Relaxed surfaces of Ba2Sr3Pd (Cmcm)

Miller indices refer to the conventional cell with roughly a = 4.2 Å, b = 14.1 Å, c = 18.3 Å. A slab's termination, or an adsorbate's site, needn't be the most stable one. Unless it was free, the lattice is the bulk crystal's, which may come from another functional.

A (010) slab (8 Ba, 4 Pd and 12 Sr atoms), relaxed in PBEsol:
24
Lattice="4.2545 0 0 0 17.8631 0 0 0 27.9782" pbc="T T F"
Sr 0 4.466 8.037
Ba 2.127 1.039 8.559
Ba 2.127 7.893 8.559
Sr 0 11.566 9.395
Sr 0 15.228 9.395
Pd 2.127 4.466 10.12
Pd 2.127 13.397 10.814
Sr 0 2.64 11.61
Sr 0 6.292 11.61
Ba 2.127 9.959 12.376
Ba 2.127 16.836 12.376
Sr 0 13.397 13.02
Sr 2.127 4.466 14.958
Ba 0 1.027 15.602
Ba 0 7.905 15.602
Sr 2.127 11.571 16.368
Sr 2.127 15.223 16.368
Pd 0 4.466 17.165
Pd 0 13.397 17.858
Sr 2.127 2.635 18.583
Sr 2.127 6.297 18.583
Ba 0 9.97 19.419
Ba 0 16.825 19.419
Sr 2.127 13.397 19.941

A (021) slab (8 Ba, 4 Pd and 12 Sr atoms), relaxed in PBEsol:
24
Lattice="4.2545 0 0 2.1273 19.1994 0 0 0 29.035" pbc="T T F"
Sr 2.127 18.869 8.084
Sr 2.127 15.358 9.175
Ba 4.255 11.606 9.894
Ba 2.127 2.673 10.038
Pd 4.255 17.461 9.951
Sr 2.127 8.226 10.612
Sr 2.127 18.651 11.879
Ba 4.255 5.364 12.486
Pd 4.255 9.3 12.451
Ba 4.255 15.183 12.554
Sr 2.127 11.459 13.287
Sr 2.127 2.24 14.436
Sr 2.127 8.078 14.599
Sr 4.255 18.058 15.748
Ba 4.255 4.954 16.549
Ba 2.127 14.334 16.481
Pd 4.255 1.018 16.584
Sr 4.255 10.866 17.156
Sr 2.127 2.092 18.423
Ba 2.127 7.645 18.997
Pd 2.127 12.057 19.084
Ba 2.127 17.911 19.141
Sr 4.255 14.16 19.86
Sr 4.255 10.649 20.951

A (041) slab (12 Ba, 6 Pd and 18 Sr atoms), relaxed in PBEsol with the first 20 atoms held:
36
Lattice="4.2545 0 0 2.1273 36.4128 0 0 0 27.3272" pbc="T T F"
Sr 2.127 17.434 11.352
Sr 2.127 26.63 11.819
Ba 4.255 30.407 11.902
Sr 2.127 33.888 11.87
Sr 2.127 6.605 12.005
Ba 4.255 10.086 11.973
Sr 2.127 13.864 12.056
Sr 2.127 23.059 12.523
Pd 4.255 15.94 13.183
Ba 4.255 3.372 13.295
Ba 4.255 19.595 14.032
Pd 4.255 7.026 14.144
Sr 4.255 36.321 14.805
Sr 2.127 9.103 15.271
Sr 2.127 16.362 15.322
Ba 4.255 12.881 15.355
Ba 2.127 28.972 15.425
Sr 4.255 25.491 15.457
Sr 4.255 32.75 15.508
Sr 2.127 5.532 15.975
Sr 2.127 34.967 8.007
Ba 4.255 27.602 8.538
Sr 2.127 31.39 8.644
Sr 2.127 24.141 8.656
Pd 4.254 33.482 9.684
Ba 4.254 20.881 9.847
Ba 2.128 0.81 10.577
Pd 4.254 24.578 10.687
Pd 2.127 34.801 16.64
Ba 2.127 22.156 16.751
Ba 4.255 2.086 17.48
Pd 2.127 25.898 17.643
Sr 4.255 27.989 18.684
Sr 4.254 35.238 18.672
Ba 2.127 31.778 18.79
Sr 4.255 24.413 19.32

A (001) slab (4 Ba, 2 Pd and 6 Sr atoms), relaxed in PBEsol with the first 4 atoms held:
12
Lattice="4.2545 0 0 2.1273 7.0374 0 0 0 31.5746" pbc="T T F"
Sr 4.255 5.92 13.141
Ba 4.255 1.929 14.743
Ba 2.127 5.108 16.832
Sr 2.127 1.118 18.433
Ba 4.255 1.709 8.023
Sr 4.255 5.667 9.48
Pd 4.255 0.261 11.054
Sr 2.127 2.45 11.329
Sr 4.255 4.588 20.246
Pd 2.127 6.776 20.52
Sr 2.127 1.37 22.095
Ba 2.127 5.328 23.552
